Relaxed structures: amorphous SiO2/HfO2 with an oxide layer of 50% Ca and 50% Gd

Each slab has the added oxide between SiO2 below and HfO2 above. Learned potentials melted, quenched and relaxed it. DFT then relaxed only its middle, for up to 12 steps.

A slab (Ca4Gd4Hf24O106Si24), relaxed in r2SCAN:
162
Lattice="10.5 0 0 0 10.5 0 0 0 29" pbc="T T F"
O 10.209 9.089 5.483
O 5.078 9.391 5.548
O 7.659 10.104 5.474
O 9.969 1.146 5.571
O 5.818 1.536 5.588
O 4.571 6.675 5.665
O 2.568 8.235 5.684
O 1.618 2.688 5.834
Si 6.171 0 6.049
O 4.926 4.071 6.035
Si 9.177 10.267 6.004
O 2.42 5.132 6.075
Si 4.148 8.184 6.138
O 7.561 3.459 6.223
Si 1.2 8.951 6.198
O 1.77 10.483 6.209
Si 0.911 1.338 6.34
Si 6.017 2.934 6.428
Si 4.015 5.354 6.453
Si 1.333 4.062 6.668
O 10.188 4.301 6.675
Si 8.727 3.839 7.312
O 0.701 8.116 7.502
O 9.097 10.41 7.644
O 6.209 0.022 7.679
O 4.386 8.223 7.76
O 0.667 1.459 7.939
O 5.759 2.565 7.998
O 4.184 5.686 8.061
O 1.819 3.884 8.19
O 8.077 5.046 8.174
O 8.884 2.545 8.286
Si 9.695 1.157 8.53
Si 5.887 1.155 8.789
Si 4.749 7.035 8.821
O 6.361 6.863 9.031
Si 0.97 7.788 9.036
O 4.386 0.363 9.126
O 1.497 6.289 9.321
Si 1.237 4.636 9.535
Si 7.262 5.543 9.479
O 2.19 8.975 9.51
Si 3.738 9.529 9.806
O 7.019 1.09 9.921
O 10.28 4.246 10.002
O 10.214 8.158 9.983
O 9.559 0.873 10.094
O 6.364 4.319 10.126
O 4.271 7.891 10.147
O 8.188 6.121 10.658
O 2.105 4.137 10.822
Si 8.131 0.763 11.155
O 4.931 2.193 11.293
Si 5.582 3.707 11.427
O 4.006 10.036 11.37
Si 9.943 8.799 11.488
O 8.622 9.737 11.611
O 4.394 4.761 11.742
Gd 10.495 3.309 12.044
Si 5.016 0.73 12.073
Gd 2.619 8.002 12.131
O 0.854 9.203 12.082
O 8.683 1.922 12.187
Si 8.602 6.218 12.205
O 6.579 0.356 12.25
Si 2.84 4.544 12.256
O 9.328 7.636 12.493
O 6.557 3.724 12.727
O 2.312 5.984 12.74
O 9.573 5.114 12.781
O 7.235 6.271 13.143
O 2.384 3.317 13.201
O 4.258 0.754 13.518
Si 6.646 4.894 13.913
O 3.635 8.507 13.896
Ca 7.643 8.631 14.063
Gd 8.474 1.974 14.437
O 10.242 3.259 14.431
O 5.201 5.15 14.519
Si 3.984 9.957 14.544
O 10.266 0.563 14.618
Ca 1.518 1.939 14.914
O 7.73 4.229 14.922
O 5.427 9.633 15.214
Gd 9.653 5.179 15.444
O 2.769 10.485 15.449
Ca 4.559 3.236 15.648
O 8.352 7.118 15.646
Ca 3.977 6.725 15.679
O 6.693 1.893 15.835
O 8.088 10.014 15.843
Hf 9.994 10.474 16.457
O 3.048 4.838 16.632
Hf 6.38 0.098 16.703
O 9.179 1.897 16.958
O 0.77 8.992 17.028
O 4.171 1.335 17.138
O 1.125 1.22 17.203
O 5.626 6.521 17.21
O 5.753 3.779 17.306
O 3.571 8.505 17.3
O 0.396 5.011 17.372
Hf 7.526 7.096 17.44
O 8.198 5.068 17.606
Hf 2.743 10.309 17.572
Hf 7.546 2.981 17.683
O 6.538 8.892 17.884
O 6.684 1.204 18.395
Hf 2.335 4.97 18.426
O 9.567 10.323 18.592
O 9.162 7.214 18.699
Hf 10.44 1.768 18.827
Hf 5.366 5.097 18.817
Hf 4.852 8.204 18.81
Hf 0.168 8.591 18.893
Hf 4.875 1.9 18.96
Hf 9.811 5.209 18.982
O 3.786 6.376 19.047
O 9.11 3.246 19.127
O 3.829 3.647 19.08
O 4.287 10.275 19.06
O 1.213 3.383 19.341
O 1.136 6.647 19.332
O 6.507 6.75 19.445
O 1.537 10.183 19.366
O 6.485 3.398 19.493
O 0.078 1.554 21.006
O 5.329 1.556 21.01
O 0.083 5.057 21.008
O 5.332 5.055 21.009
O 0.081 8.559 21.008
O 5.332 8.558 21.01
O 2.607 1.556 21.207
O 7.857 1.555 21.205
O 2.61 5.054 21.206
O 7.86 5.055 21.203
O 2.61 8.556 21.206
O 7.858 8.556 21.212
Hf 1.496 3.305 21.492
Hf 6.745 3.305 21.492
Hf 1.498 6.805 21.492
Hf 6.747 6.805 21.494
Hf 1.496 10.305 21.491
Hf 6.746 10.305 21.495
Hf 4.081 1.555 22.597
Hf 9.333 1.554 22.593
Hf 4.084 5.054 22.596
Hf 9.332 5.054 22.593
Hf 4.083 8.556 22.595
Hf 9.336 8.554 22.596
O 0.128 3.305 22.963
O 2.937 3.306 23.021
O 5.379 3.304 22.966
O 8.188 3.305 23.016
O 0.13 6.807 22.964
O 2.94 6.806 23.018
O 5.38 6.803 22.966
O 8.189 6.802 23.02
O 0.131 10.306 22.965
O 2.938 10.306 23.018
O 5.38 10.307 22.968
O 8.19 10.307 23.021

A slab (Ca4Gd4Hf24O106Si24), relaxed in r2SCAN:
162
Lattice="10.5 0 0 0 10.5 0 0 0 29" pbc="T T F"
O 7.376 3.233 5.173
O 6.539 0.26 5.581
Si 7.037 1.801 5.958
O 9.09 5.178 6.074
O 6.461 5.6 6.127
Si 7.638 4.477 6.214
O 8.537 1.467 6.486
O 10.352 9.984 6.543
O 4.227 7.091 6.587
O 6.605 8.215 6.646
O 5.668 2.308 6.698
O 0.634 2.072 6.767
O 10.481 7.232 6.802
Si 6.073 9.755 6.798
O 4.453 9.65 6.935
Si 5.798 6.813 6.956
Si 9.944 0.983 7.073
O 2.06 8.692 7.068
O 3.15 3.108 7.164
O 0.946 4.693 7.175
Si 10.15 5.696 7.199
Si 0.469 8.68 7.319
Si 3.575 8.362 7.405
Si 1.544 3.213 7.504
O 7.687 3.846 7.712
Si 4.573 2.698 7.824
O 6.627 10.364 8.214
O 5.784 6.479 8.564
O 9.738 0.863 8.673
O 5.279 3.87 8.739
O 9.519 5.755 8.692
O 4.537 1.378 8.78
O 0.088 8.867 8.901
O 3.736 7.984 8.994
O 1.504 2.949 9.092
Si 6.876 3.673 9.097
O 3.201 5.377 9.228
Si 5.978 0.838 9.345
Si 4.266 6.468 9.435
O 7.077 2.077 9.454
Si 10.494 10.296 9.636
O 1.451 0.429 9.986
Si 8.999 5.496 10.146
O 7.646 4.54 10.219
Si 1.638 2.034 10.405
O 8.62 6.95 10.7
O 5.909 0.303 10.886
O 10.143 4.781 10.991
O 9.665 10.199 11.015
O 4.348 6.892 11.101
O 2.999 2.054 11.286
Ca 8.479 1.73 11.418
O 0.406 2.397 11.432
O 6.3 2.675 11.982
Gd 2.61 8.551 12.045
Si 8.143 7.144 12.227
Si 5.962 1.17 12.348
Si 10.368 3.772 12.26
O 6.611 6.659 12.287
Si 5.09 7.065 12.539
O 0.4 8.284 12.5
O 8.278 8.702 12.538
Si 9.737 9.404 12.478
Si 3.067 1.42 12.799
O 2.223 0.027 12.874
O 8.978 3.266 12.879
O 4.663 8.527 13.063
O 7.203 0.615 13.237
O 4.594 0.965 13.185
O 8.866 6.138 13.22
O 0.861 4.429 13.29
Ca 6.993 4.4 13.254
O 9.788 0.007 13.635
O 4.667 5.953 13.669
O 2.415 7.192 13.806
O 2.572 2.413 13.944
Gd 0.375 6.316 14.09
Ca 1.033 0.876 14.819
Si 3.514 6.413 14.762
Hf 8.094 0.193 15.049
O 5.878 3.662 15.123
O 8.066 8.747 15.255
Ca 4.67 9.57 15.346
O 2.862 5.095 15.47
Gd 3.875 2.989 15.661
O 7.022 6.307 15.686
O 9.666 6.551 15.911
O 6.399 0.562 16.008
O 3.057 0.699 15.955
Si 8.225 7.335 16.025
O 3.931 7.391 15.982
O 9.615 1.007 16.115
Hf 6.568 4.619 16.697
O 7.096 2.808 17.53
O 4.773 4.638 17.562
O 8.376 7.699 17.609
Gd 2.834 6.024 17.703
O 1.113 9.972 17.74
O 0.901 4.771 17.769
O 8.274 4.954 17.809
O 1.041 7.341 17.779
O 4.697 9.915 17.793
Hf 2.894 0.557 17.93
O 4.318 2.057 18.042
Hf 10.037 0.763 18.102
Hf 6.283 0.917 18.095
Hf 9.891 6.213 18.125
O 8.116 10.432 18.071
O 1.459 1.971 18.249
O 9.64 2.408 19.158
Hf 0.936 3.588 19.319
Hf 7.984 3.592 19.324
O 3.069 7.59 19.299
O 6.357 7.65 19.289
Hf 1.146 8.63 19.321
Hf 8.045 8.756 19.335
Hf 4.819 3.577 19.386
Hf 4.741 8.692 19.433
O 9.822 7.589 19.637
O 6.364 2.241 19.727
O 2.877 4.438 19.661
O 6.34 4.807 19.827
O 9.842 4.865 19.839
O 2.853 10.133 19.801
O 6.323 10.131 19.832
O 9.993 10.098 19.797
O 1.116 3.672 21.463
O 4.61 3.673 21.462
O 8.113 3.677 21.457
O 1.111 8.923 21.46
O 4.619 8.924 21.458
O 8.11 8.925 21.46
O 8.114 0.953 21.644
O 1.112 0.948 21.66
O 4.616 0.948 21.653
O 1.116 6.198 21.655
O 4.613 6.2 21.651
O 8.113 6.2 21.653
Hf 2.864 5.083 21.948
Hf 6.362 5.085 21.943
Hf 9.863 5.086 21.943
Hf 2.863 10.335 21.943
Hf 6.365 10.333 21.942
Hf 9.861 10.335 21.944
Hf 1.113 2.421 23.047
Hf 4.615 2.417 23.045
Hf 8.113 2.419 23.039
Hf 1.113 7.669 23.043
Hf 4.615 7.669 23.043
Hf 8.112 7.67 23.044
O 2.863 3.711 23.421
O 6.362 3.71 23.413
O 9.862 3.713 23.414
O 2.863 8.962 23.412
O 6.363 8.961 23.418
O 9.858 8.962 23.415
O 2.865 1.27 23.471
O 6.368 1.268 23.468
O 9.858 1.271 23.47
O 2.865 6.521 23.471
O 6.362 6.519 23.47
O 9.863 6.521 23.469

A slab (Ca4Gd4Hf24O106Si24), relaxed in r2SCAN:
162
Lattice="10.5 0 0 0 10.5 0 0 0 29" pbc="T T F"
O 6.931 1.698 5.282
O 6.355 4.455 5.511
O 7.755 9.486 5.506
O 8.863 3.273 5.631
O 6.727 7.056 5.781
Si 7.271 3.165 5.926
O 9.401 7.14 5.869
Si 6.895 0.259 6.083
O 0.881 2.665 6.119
O 5.298 10.439 6.086
O 4.234 6.1 6.196
Si 8.002 7.991 6.168
Si 5.842 5.8 6.327
O 1.516 6.285 6.335
O 3.029 1.208 6.704
O 3.01 3.944 6.726
Si 10.006 3.238 6.768
Si 2.876 5.554 6.92
Si 10.464 6.344 6.875
Si 2.219 2.569 7.038
O 10.113 4.796 7.214
Si 4.367 0.51 7.289
O 7.133 3.147 7.539
O 7.339 0.576 7.642
O 8.03 8.326 7.752
O 6.109 5.636 7.914
O 9.803 2.257 8.086
O 5.075 1.674 8.192
O 10.271 7.116 8.299
O 4.183 9.731 8.251
Si 6.678 1.872 8.409
O 2.779 5.827 8.519
O 1.797 2.549 8.618
Si 8.895 7.682 8.957
Si 6.329 6.366 9.316
Si 0.31 2.539 9.428
O 5.571 7.78 9.387
Si 4.823 9.185 9.621
O 7.905 6.669 9.722
O 0.72 4.22 9.765
Si 2.111 5.071 9.892
O 9.316 8.972 9.877
O 0.521 0.83 9.991
O 6.934 2.019 9.978
O 5.949 10.226 10.214
O 5.825 5.324 10.42
O 3.345 4.168 10.467
Si 0.023 9.885 10.582
O 1.319 8.942 10.742
O 9.778 2.64 10.858
O 3.851 9.056 10.858
Si 5.934 1.199 10.995
O 4.492 1.878 11.118
O 1.789 6.167 11.064
Ca 7.721 9.477 11.614
Si 3.721 3.21 11.706
Si 2.557 9.167 11.802
O 7.455 3.747 11.884
Si 6.255 4.859 11.873
O 9.846 10.159 12.037
Si 9.052 3.393 12.086
O 6.659 0.92 12.393
O 5.027 3.974 12.541
Gd 0.782 1.467 12.594
O 2.484 2.858 12.611
O 9.847 4.669 12.613
Si 1.564 6.713 12.577
O 2.357 10.475 12.666
O 6.782 6.048 12.751
O 2.691 7.88 12.803
O 0.084 7.27 12.992
O 9.039 2.353 13.357
O 7.48 8.468 13.467
O 1.798 5.708 13.844
Gd 6.661 2.617 13.957
Si 7.128 6.978 14.07
Hf 10.279 5.504 14.313
Gd 9.749 8.971 14.434
O 0.131 0.626 14.557
O 8.559 6.472 14.695
O 5.789 7.048 14.926
O 5.197 1.484 15.032
Ca 6.038 9.39 15.242
Ca 3.355 6.958 15.324
Hf 9.733 2.184 15.541
O 7.862 3.528 15.51
O 0.208 3.972 15.495
O 0.973 8.432 15.689
Ca 2.15 0.085 15.759
O 3.928 9.089 15.915
O 8.204 9.202 15.97
Si 4.948 1.52 16.623
O 0.646 1.755 16.89
O 8.526 1.602 16.973
O 3.408 1.638 17.096
O 5.595 0.126 17.225
O 2.569 4.815 17.223
O 5.896 2.557 17.448
O 9.755 7.048 17.531
Hf 7.705 3.454 17.576
O 2.865 7.357 17.565
Hf 1.141 3.602 17.677
O 6.178 7.947 17.727
Hf 0.97 8.296 17.732
Hf 8.233 8.669 17.882
Hf 4.292 8.885 17.928
O 9.67 3.978 17.979
O 10.046 9.613 18.099
O 2.301 9.88 18.096
O 7.619 5.204 18.529
Gd 9.688 1.094 18.842
O 4.701 5.118 18.905
Hf 2.887 5.91 18.999
O 7.692 10.213 19.011
Hf 6.189 1.012 19.131
Hf 2.958 1.052 19.131
Hf 9.69 5.855 19.11
Hf 6.123 6.42 19.128
O 1.054 4.913 19.272
O 1.24 2.195 19.389
O 7.782 2.386 19.443
O 4.529 10.236 19.419
O 0.952 7.4 19.542
O 4.482 2.24 19.62
O 8.09 7.411 19.583
O 4.376 7.549 19.585
O 2.736 1.062 21.195
O 6.238 1.063 21.194
O 9.734 1.056 21.192
O 2.73 6.311 21.193
O 6.236 6.313 21.19
O 9.739 6.306 21.191
O 2.736 3.587 21.383
O 6.236 3.589 21.381
O 9.736 3.582 21.387
O 2.736 8.837 21.384
O 6.235 8.839 21.382
O 9.737 8.834 21.383
Hf 0.986 2.469 21.675
Hf 4.486 2.472 21.676
Hf 7.984 2.469 21.677
Hf 0.985 7.717 21.677
Hf 4.484 7.723 21.673
Hf 7.985 7.721 21.671
Hf 2.735 5.055 22.774
Hf 6.236 5.056 22.772
Hf 9.736 5.054 22.775
Hf 2.736 10.304 22.776
Hf 6.237 10.305 22.775
Hf 9.736 10.303 22.775
O 0.983 1.094 23.147
O 4.486 1.097 23.146
O 4.484 6.347 23.143
O 7.985 6.347 23.143
O 7.986 1.096 23.151
O 0.987 3.903 23.201
O 4.486 3.906 23.201
O 7.983 3.906 23.201
O 0.983 6.345 23.151
O 0.986 9.153 23.203
O 4.487 9.155 23.203
O 7.985 9.155 23.198

A slab (Ca4Gd4Hf24O106Si24), relaxed in r2SCAN:
162
Lattice="10.5 0 0 0 10.5 0 0 0 29" pbc="T T F"
O 0.493 5.216 5.155
O 2.573 7.153 5.343
O 10.473 7.84 5.598
O 10.097 2.412 5.758
Si 1.056 6.641 5.78
O 5.292 7.533 5.862
O 3.752 9.564 5.895
O 7.954 8.522 6.008
Si 0.107 3.94 6.147
O 7.368 5.939 6.223
Si 3.743 7.962 6.195
O 5.491 1.182 6.361
Si 6.806 7.455 6.478
O 10.063 10.273 6.485
O 2.925 1.389 6.634
Si 9.496 8.738 6.55
Si 4.159 0.345 6.787
O 8.011 1.134 6.895
Si 9.605 1.288 6.867
O 1.523 3.655 6.851
O 6.892 3.44 7.015
O 9.396 4.462 7.085
Si 7.82 4.749 7.248
Si 6.64 1.864 7.292
O 1.114 6.364 7.372
Si 2.595 2.684 7.524
O 3.906 3.559 7.844
O 3.295 7.754 7.759
O 6.683 7.696 8.09
O 9.544 8.254 8.111
O 5.128 5.672 8.312
O 4.412 10.347 8.323
O 10.08 1.79 8.361
Si 2.109 6.927 8.504
O 7.615 5.301 8.766
O 6.284 1.548 8.858
O 2.072 2.208 8.961
Si 4.027 4.717 8.964
Si 6.416 6.373 8.974
O 2.733 5.643 9.278
Si 0.524 2.392 9.538
O 1.3 7.89 9.493
Si 10.173 7.854 9.536
Si 5.316 0.436 9.562
O 0.297 3.983 9.706
O 9.73 6.409 10.095
O 4.497 4.039 10.334
O 6.105 9.709 10.305
O 6.31 6.959 10.471
O 4.491 1.319 10.64
O 9.727 9.01 10.558
Si 9.956 4.916 10.742
O 8.48 4.195 10.846
O 0.133 1.709 10.988
Si 6.278 8.388 11.257
Si 4.593 2.784 11.367
O 6.13 2.922 11.956
Si 7.597 3.661 12.09
O 7.693 8.462 12.116
Si 9.215 9.062 12.072
O 0.164 5.033 12.175
O 4.999 8.283 12.212
Si 9.853 1.562 12.435
O 3.415 2.961 12.442
O 9.211 0.071 12.581
O 8.568 2.503 12.729
O 2.463 8.247 12.992
O 7.328 4.871 13.102
O 10.243 8.227 13.051
Si 3.966 8.851 13.318
Ca 2.236 4.934 13.395
O 3.989 10.45 13.401
O 0.333 1.777 13.675
Ca 9.25 6.127 13.706
Gd 2.554 1.518 13.967
Si 1.163 8.11 14
O 4.143 5.39 14.548
O 1.151 6.64 14.654
Gd 6.03 4.133 14.789
O 4.446 8.373 14.789
O 4.528 2.449 15.033
O 1.171 9.376 15.026
O 1.825 3.361 15.257
Ca 5.294 0.282 15.429
O 8.791 4.77 15.418
O 8.871 7.428 15.471
Gd 9.915 2.961 15.71
Ca 9.319 9.512 15.82
O 6.225 6.084 15.894
O 7.599 2.466 16.017
Hf 4.333 6.768 15.964
O 2.926 0.81 16.226
O 7.136 9.745 16.159
Hf 3.345 3.085 16.521
Hf 7.999 6.164 16.641
Hf 1.829 9.805 17.037
O 3.272 5.142 17.114
O 2.832 7.914 17.065
O 0.168 0.679 17.191
O 5.292 3.858 17.235
O 0.13 4.262 17.433
Gd 1.316 6.235 17.478
O 0.252 8.331 17.485
O 5.272 7.952 17.569
O 5.734 0.894 17.742
Hf 6.859 2.74 17.821
Hf 6.764 9.312 17.982
O 7.897 4.647 18.122
O 7.98 7.592 18.166
O 3.226 2.619 18.503
O 3.054 9.919 18.72
O 8.512 2.34 18.907
O 8.485 9.971 18.856
Hf 9.948 0.936 19.088
Hf 4.306 1.022 19.141
Hf 9.588 4.195 19.109
Hf 4.253 4.681 19.059
Hf 3.981 7.963 19.092
Hf 9.637 8.187 19.122
O 2.845 6.275 19.281
O 10.379 6.21 19.389
O 5.542 2.776 19.629
O 5.398 6.183 19.573
O 5.464 9.631 19.631
O 0.383 2.668 19.663
O 0.41 9.73 19.677
O 4.331 0.961 21.236
O 9.581 0.958 21.232
O 4.331 4.465 21.238
O 9.582 4.459 21.228
O 4.33 7.961 21.239
O 9.58 7.958 21.229
O 1.611 0.957 21.436
O 6.86 0.957 21.422
O 1.612 4.456 21.432
O 6.861 4.457 21.423
O 1.611 7.959 21.434
O 6.857 7.955 21.43
Hf 0.498 2.707 21.717
Hf 5.746 2.707 21.713
Hf 0.498 6.207 21.714
Hf 5.743 6.205 21.721
Hf 0.497 9.707 21.717
Hf 5.746 9.707 21.716
Hf 3.085 0.957 22.824
Hf 8.332 0.955 22.814
Hf 3.083 4.457 22.825
Hf 8.334 4.455 22.813
Hf 3.083 7.957 22.826
Hf 8.335 7.954 22.815
O 1.938 2.708 23.249
O 4.381 2.71 23.19
O 7.187 2.705 23.237
O 9.629 2.71 23.188
O 1.937 6.208 23.245
O 4.38 6.208 23.2
O 7.188 6.203 23.243
O 9.63 6.205 23.185
O 1.939 9.708 23.248
O 4.382 9.71 23.194
O 7.189 9.708 23.238
O 9.63 9.703 23.188

A slab (Ca4Gd4Hf24O106Si24), relaxed in r2SCAN:
162
Lattice="10.5 0 0 0 10.5 0 0 0 29" pbc="T T F"
O 1.396 0.926 5.351
O 4.021 1.155 5.393
O 2.792 8.955 5.398
O 6.609 2.054 5.547
O 0.823 3.657 5.657
Si 2.76 0.124 5.811
O 9.337 1.757 5.799
O 4.261 6.503 5.848
O 4.731 3.863 5.921
Si 0.438 2.083 6.041
Si 5.057 2.26 6.079
O 1.676 6.366 6.246
Si 2.963 7.455 6.229
O 9.622 5.495 6.458
Si 7.914 2.068 6.552
Si 0.707 5.04 6.595
Si 5.08 5.308 6.646
O 6.716 5.609 6.659
Si 8.201 5.135 7.228
O 8.079 3.522 7.256
O 2.84 0.066 7.431
O 0.707 1.94 7.623
O 7.493 1.018 7.742
O 5.08 1.998 7.692
O 3.342 8.028 7.706
O 5.368 9.921 8.005
O 1.086 4.467 8.107
O 4.499 5.243 8.176
Si 3.788 9.513 8.199
Si 6.01 0.874 8.421
O 8.447 5.785 8.685
Si 0.792 3.009 8.826
O 10.053 2.378 9.713
O 3.213 9.687 9.664
Si 4.589 5.418 9.804
O 2.022 2.924 9.854
O 9.245 10.072 9.877
O 6.305 1.19 9.989
O 6.132 5.809 10.126
Si 7.705 6.174 10.069
O 7.834 7.788 10.154
O 3.61 6.623 10.434
Si 9.92 0.953 10.499
O 4.296 3.959 10.475
O 0.944 0.404 10.948
Si 8.377 9.097 10.881
Si 2.539 10.434 10.906
Si 3.136 2.913 11.032
O 3.428 1.263 11.188
O 8.557 5.441 11.206
O 1.156 7.147 11.422
Si 7.061 1.063 11.477
O 8.766 1.298 11.618
Si 2.772 7.406 11.623
O 7.146 9.897 11.578
O 2.772 9.113 11.908
O 9.402 8.625 12.101
O 2.823 3.399 12.507
O 6.428 2.011 12.572
Si 0.077 7.542 12.582
Si 8.829 5 12.76
O 9.613 3.637 12.999
O 3.256 6.799 13.022
O 9.837 6.264 13.271
O 7.418 5.005 13.531
Ca 4.911 3.723 13.778
O 0.742 8.333 13.801
Ca 1.115 3.305 13.932
O 4.907 8.452 14.096
Ca 2.719 9.755 14.223
Gd 9.613 9.938 14.309
Ca 7.938 2.513 14.393
Si 3.961 7.137 14.482
O 7.563 0.063 14.605
O 0.971 0.718 14.598
O 4.64 0.628 14.847
O 4.826 5.864 14.911
O 1.883 5.056 15.144
Hf 5.984 9.609 15.277
O 3.417 2.907 15.429
O 2.852 7.831 15.48
Gd 7.044 5.754 15.587
O 6.346 3.536 15.702
O 9.916 2.05 15.824
O 9.376 4.939 15.832
Gd 0.454 6.589 15.782
Si 3.918 1.482 16.014
O 9.671 8.619 15.966
Si 0.935 1.238 16.214
O 6.812 8.034 16.201
O 2.607 0.566 16.403
Hf 2.642 4.363 16.816
O 1.321 2.654 17.065
O 4.941 9.554 17.208
O 4.843 1.712 17.325
Hf 9.789 3.566 17.268
O 0.489 0.203 17.463
O 0.793 4.998 17.611
O 7.5 5.022 17.614
O 2.951 6.253 17.591
O 8.08 2.527 17.699
O 4.488 4.389 17.742
Hf 6.206 3.357 17.766
Gd 2.874 8.523 17.8
O 7.957 10.275 17.828
Hf 9.699 9.099 17.91
O 0.683 7.724 18.008
Hf 6.544 8.756 18.182
O 8.369 7.756 18.64
O 5.838 7.082 18.918
Hf 8.201 1.206 19.244
O 10.008 2.269 19.191
Hf 4.272 5.817 19.24
Hf 4.484 0.887 19.259
Hf 1.173 1.132 19.332
O 2.88 2.065 19.341
Hf 7.781 5.961 19.305
Hf 1.21 6.117 19.277
O 6.25 1.968 19.373
O 2.717 10.075 19.532
O 9.643 5.184 19.619
O 2.839 7.331 19.692
O 5.993 9.896 19.745
O 9.776 10.156 19.721
O 2.589 4.718 19.767
O 6.157 4.684 19.751
O 0.926 0.707 21.358
O 4.435 0.707 21.36
O 7.925 0.707 21.361
O 0.93 5.958 21.358
O 4.434 5.956 21.359
O 7.928 5.957 21.359
O 0.93 3.427 21.547
O 4.432 3.426 21.549
O 7.934 3.427 21.551
O 0.926 8.678 21.562
O 4.429 8.677 21.559
O 7.924 8.676 21.56
Hf 2.681 4.541 21.836
Hf 6.182 4.544 21.836
Hf 9.681 4.542 21.838
Hf 2.677 9.789 21.843
Hf 6.177 9.794 21.848
Hf 9.674 9.79 21.845
Hf 0.928 1.954 22.942
Hf 4.43 1.955 22.943
Hf 7.93 1.956 22.945
Hf 0.926 7.201 22.948
Hf 4.428 7.202 22.948
Hf 7.924 7.201 22.949
O 2.678 0.655 23.315
O 6.178 0.659 23.324
O 9.675 0.656 23.317
O 2.677 5.902 23.314
O 6.179 5.904 23.318
O 9.678 5.904 23.316
O 2.679 3.097 23.361
O 6.18 3.101 23.363
O 9.682 3.099 23.367
O 2.677 8.345 23.37
O 6.175 8.348 23.377
O 9.674 8.345 23.372

A slab (Ca4Gd4Hf24O106Si24), relaxed in r2SCAN:
162
Lattice="10.5 0 0 0 10.5 0 0 0 29" pbc="T T F"
O 1.267 0.123 5.344
O 0.49 7.967 5.449
O 6.557 0.323 5.538
O 2.345 2.781 5.516
O 9.202 10.196 5.585
O 3.813 0.568 5.656
O 9.549 5.747 5.837
O 5.148 8.707 5.945
Si 0.176 9.542 5.916
Si 2.338 1.19 5.973
O 1.743 5.409 6.001
O 7.135 4.186 6.162
O 4.388 4.452 6.229
Si 0.481 6.482 6.234
Si 5.132 10.328 6.201
O 7.004 6.656 6.258
Si 2.765 4.144 6.371
Si 8.097 5.47 6.538
Si 7.849 10.387 6.469
Si 6.256 7.944 6.876
Si 5.749 4.013 7.053
O 7.51 8.94 7.14
O 0.181 9.492 7.53
O 1.971 1.234 7.557
O 5.652 2.505 7.607
O 7.8 0.941 7.731
O 5.297 0.058 7.827
O 0.517 6.892 7.808
O 2.685 3.723 7.941
O 8.501 5.274 8.113
O 5.387 7.601 8.207
Si 6.307 1.23 8.378
O 5.978 4.854 8.443
Si 0.326 8.301 8.599
Si 2.272 2.344 8.687
O 0.628 2.631 9.208
Si 7.455 4.988 9.272
O 9.413 8.311 9.435
O 1.573 8.479 9.595
Si 5.66 7.223 9.802
O 6.579 1.555 9.914
O 3.118 1.976 9.997
O 8.38 3.784 9.955
O 7.046 6.347 10.053
Si 9.913 3.087 10.212
O 4.498 6.329 10.521
O 5.845 8.619 10.636
O 9.287 1.669 10.849
O 9.582 6.185 10.953
Si 9.292 7.765 10.963
Si 7.653 1.478 11.143
Si 1.608 8.094 11.194
O 0.221 3.979 11.299
O 1.62 6.456 11.315
O 3.197 4.158 11.48
Si 3.221 2.52 11.571
O 0.063 8.505 11.713
O 7.495 10.492 11.691
Si 4.226 5.379 11.822
Si 0.33 5.527 11.774
O 8.043 8.076 11.868
Si 6.775 9.056 11.918
O 2.501 9.151 11.941
Ca 0.59 0.268 12.204
O 4.695 2.104 12.159
O 7.26 2.547 12.276
O 5.577 4.592 12.351
O 2.133 1.871 12.538
Si 5.832 3.049 12.863
O 3.713 6.306 13.032
O 0.123 5.653 13.343
O 6.008 9.027 13.318
Ca 3.818 9.559 13.645
O 7.408 6.55 14.078
O 0.508 0.202 14.369
O 5.831 2.973 14.468
Si 3.629 6.689 14.618
Hf 9.246 6.151 14.683
O 2.637 7.979 14.877
Ca 2.004 1.786 15.007
O 9.092 8.193 14.98
O 5.118 7.037 15.115
O 7.771 10.306 15.134
Hf 6.922 8.316 15.226
O 3.95 0.59 15.275
O 8.529 4.395 15.27
Gd 6.349 5.098 15.418
O 2.916 5.602 15.558
Hf 9.766 9.973 15.68
Gd 6.197 1.068 15.929
O 10.4 6.278 16.377
O 5.572 9.405 16.494
Hf 1.739 7.069 16.587
O 7.48 6.898 16.659
O 9.694 1.157 16.835
O 2.165 1.094 17.108
O 0.287 8.711 17.077
Hf 3.657 10.314 17.148
Gd 8.824 3.473 17.253
O 6.701 4.324 17.392
O 7.385 1.777 17.728
O 2.741 8.545 17.669
O 8.28 9.238 17.698
Hf 9.116 7.345 17.826
O 2.034 5.599 18.003
O 4.905 1.029 18.117
Hf 8.817 0.391 18.508
O 9.03 5.37 18.476
O 0.013 3.342 18.698
O 5.224 6.502 18.764
Ca 6.169 8.704 19.04
Gd 1.549 1.825 19.082
Hf 6.867 5.328 19.126
O 0.128 7.215 19.219
Hf 6.125 2.164 19.34
Hf 3.661 5.454 19.317
Hf 1.372 8.892 19.261
O 0.052 10.489 19.335
O 5.044 3.893 19.431
Hf 0.525 5.164 19.35
O 7.732 7.172 19.633
O 2.651 10.412 19.719
O 7.317 0.305 19.817
O 7.641 3.507 19.799
O 2.325 3.875 19.826
O 2.645 7.136 19.906
O 1.147 1.886 21.404
O 6.394 1.891 21.409
O 1.139 5.39 21.407
O 6.391 5.385 21.394
O 1.14 8.88 21.409
O 6.394 8.881 21.402
O 3.671 1.884 21.603
O 8.92 1.888 21.597
O 3.665 5.385 21.596
O 8.918 5.388 21.606
O 3.668 8.883 21.597
O 8.919 8.889 21.61
Hf 2.556 0.134 21.889
Hf 7.807 0.138 21.893
Hf 2.555 3.635 21.887
Hf 7.804 3.638 21.887
Hf 2.55 7.135 21.891
Hf 7.806 7.137 21.888
Hf 5.139 1.885 22.992
Hf 10.391 1.887 22.986
Hf 5.141 5.384 22.979
Hf 10.389 5.387 22.995
Hf 5.14 8.882 22.985
Hf 10.392 8.886 22.996
O 1.184 0.137 23.359
O 3.993 0.133 23.416
O 6.433 0.134 23.36
O 9.244 0.143 23.421
O 1.184 3.638 23.359
O 3.993 3.636 23.413
O 6.434 3.642 23.36
O 9.242 3.635 23.416
O 1.183 7.137 23.369
O 3.992 7.135 23.412
O 6.433 7.131 23.355
O 9.241 7.138 23.421
